Relaxed structures from a DFT study of cyclo[CCH(O)CHCHCHCH2] adsorbed on Rh(211)

They can include metastable forms and reference structures, such as a clean host or a free molecule. Learned potentials proposed many of the starting structures, and made any amorphous part.

A slab (C6H6ORh72), relaxed in rev-vdW-DF2 with the first 36 atoms held:
85
Lattice="10.4379 0 0 -2.0876 10.227 0 0 0 25" pbc="T T F"
Rh 9.394 0.852 6
Rh 7.307 2.557 6
Rh 5.219 4.261 6
Rh 3.131 5.966 6
Rh 1.044 7.67 6
Rh -1.044 9.375 6
Rh 3.479 0 6.778
Rh 1.392 1.704 6.778
Rh -0.696 3.409 6.778
Rh 7.654 5.114 6.778
Rh 5.567 6.818 6.778
Rh 3.479 8.523 6.778
Rh 5.915 0.852 7.556
Rh 3.827 2.557 7.556
Rh 1.74 4.261 7.556
Rh -0.348 5.966 7.556
Rh 8.002 7.67 7.556
Rh 5.915 9.375 7.556
Rh 0 0 8.334
Rh 8.35 1.704 8.334
Rh 6.263 3.409 8.334
Rh 4.175 5.114 8.334
Rh 2.088 6.818 8.334
Rh 0 8.523 8.334
Rh 2.436 0.852 9.112
Rh 0.348 2.557 9.112
Rh 8.698 4.261 9.112
Rh 6.611 5.966 9.112
Rh 4.523 7.67 9.112
Rh 2.436 9.375 9.112
Rh 6.959 0 9.89
Rh 4.871 1.704 9.89
Rh 2.783 3.409 9.89
Rh 0.696 5.114 9.89
Rh -1.392 6.818 9.89
Rh 6.959 8.523 9.89
Rh 5.216 4.249 10.648
Rh 3.124 5.954 10.644
Rh 1.04 7.666 10.645
Rh -1.043 9.368 10.642
Rh 9.373 0.848 10.673
Rh 7.295 2.539 10.673
Rh 1.372 1.685 11.396
Rh 9.703 3.397 11.437
Rh 7.625 5.078 11.445
Rh 5.563 6.781 11.428
Rh 3.466 8.495 11.395
Rh 1.375 10.207 11.402
Rh 5.904 0.839 12.164
Rh 3.823 2.556 12.166
Rh 1.741 4.266 12.162
Rh -0.347 5.97 12.163
Rh 8.002 7.66 12.165
Rh 5.922 9.364 12.165
Rh 4.168 5.103 12.984
Rh 2.094 6.816 13.022
Rh -0.01 8.516 13.029
Rh 8.348 10.217 13.012
Rh 8.386 1.735 13.09
Rh 6.253 3.406 13.152
Rh 2.403 0.824 13.702
Rh 0.393 2.554 13.696
Rh 4.519 7.675 13.697
Rh 2.421 9.337 13.702
Rh 8.736 4.287 13.821
Rh 6.579 5.973 13.809
Rh 4.809 1.632 14.406
Rh 2.749 3.366 14.416
Rh 0.74 5.103 14.404
Rh -1.367 6.855 14.418
Rh 6.937 8.505 14.405
Rh 4.784 10.123 14.433
O 8.009 1.452 15.149
C 6.07 3.013 15.177
H 4.475 4.432 15.668
C 7.372 2.549 15.803
C 8.354 3.716 15.836
C 6.429 5.361 15.841
C 7.841 5.047 15.945
C 5.506 4.158 15.99
H 9.307 3.495 16.333
H 8.504 5.813 16.389
H 6.112 6.259 16.388
H 7.17 2.208 16.846
H 5.438 3.87 17.062

A slab (C6H6ORh72), relaxed in rev-vdW-DF2 with the first 36 atoms held:
85
Lattice="10.4379 0 0 -2.0876 10.227 0 0 0 25" pbc="T T F"
Rh 9.394 0.852 6
Rh 7.307 2.557 6
Rh 5.219 4.261 6
Rh 3.131 5.966 6
Rh 1.044 7.67 6
Rh -1.044 9.375 6
Rh 3.479 0 6.778
Rh 1.392 1.704 6.778
Rh -0.696 3.409 6.778
Rh 7.654 5.114 6.778
Rh 5.567 6.818 6.778
Rh 3.479 8.523 6.778
Rh 5.915 0.852 7.556
Rh 3.827 2.557 7.556
Rh 1.74 4.261 7.556
Rh -0.348 5.966 7.556
Rh 8.002 7.67 7.556
Rh 5.915 9.375 7.556
Rh 0 0 8.334
Rh 8.35 1.704 8.334
Rh 6.263 3.409 8.334
Rh 4.175 5.114 8.334
Rh 2.088 6.818 8.334
Rh 0 8.523 8.334
Rh 2.436 0.852 9.112
Rh 0.348 2.557 9.112
Rh 8.698 4.261 9.112
Rh 6.611 5.966 9.112
Rh 4.523 7.67 9.112
Rh 2.436 9.375 9.112
Rh 6.959 0 9.89
Rh 4.871 1.704 9.89
Rh 2.783 3.409 9.89
Rh 0.696 5.114 9.89
Rh -1.392 6.818 9.89
Rh 6.959 8.523 9.89
Rh 9.387 0.842 10.648
Rh 3.12 5.956 10.636
Rh 1.022 7.658 10.642
Rh -1.054 9.37 10.644
Rh 7.283 2.55 10.676
Rh 5.214 4.243 10.663
Rh 1.372 1.688 11.401
Rh 9.716 3.389 11.406
Rh 7.63 5.095 11.438
Rh 5.558 6.788 11.401
Rh 3.462 8.5 11.388
Rh 1.362 10.203 11.394
Rh 5.912 0.846 12.168
Rh 3.814 2.548 12.169
Rh 1.75 4.254 12.193
Rh -0.326 5.951 12.214
Rh 8.004 7.659 12.179
Rh 5.911 9.361 12.17
Rh 8.357 1.706 13.025
Rh 2.079 6.83 12.95
Rh -0.013 8.515 13.035
Rh 8.337 10.22 13.032
Rh 6.301 3.435 13.088
Rh 4.157 5.086 13.08
Rh 2.404 0.813 13.687
Rh 0.309 2.548 13.701
Rh 8.746 4.28 13.727
Rh 4.49 7.712 13.692
Rh 2.424 9.375 13.679
Rh 6.51 5.99 13.873
Rh 4.811 1.586 14.417
Rh 8.992 6.781 14.424
Rh 6.938 8.52 14.42
Rh 4.86 10.198 14.401
Rh 2.712 3.271 14.469
Rh 0.879 5.193 14.508
C 4.82 5.375 14.995
O 5.949 3.169 15.161
H 3.639 7.285 15.402
C 5.14 4.143 15.832
C 3.843 6.244 15.805
C 2.48 5.564 16.046
C 3.849 3.459 16.276
C 2.626 4.182 16.457
H 1.789 6.177 16.647
H 5.73 4.468 16.721
H 4.296 6.459 16.797
H 3.994 2.558 16.884
H 1.842 3.731 17.072
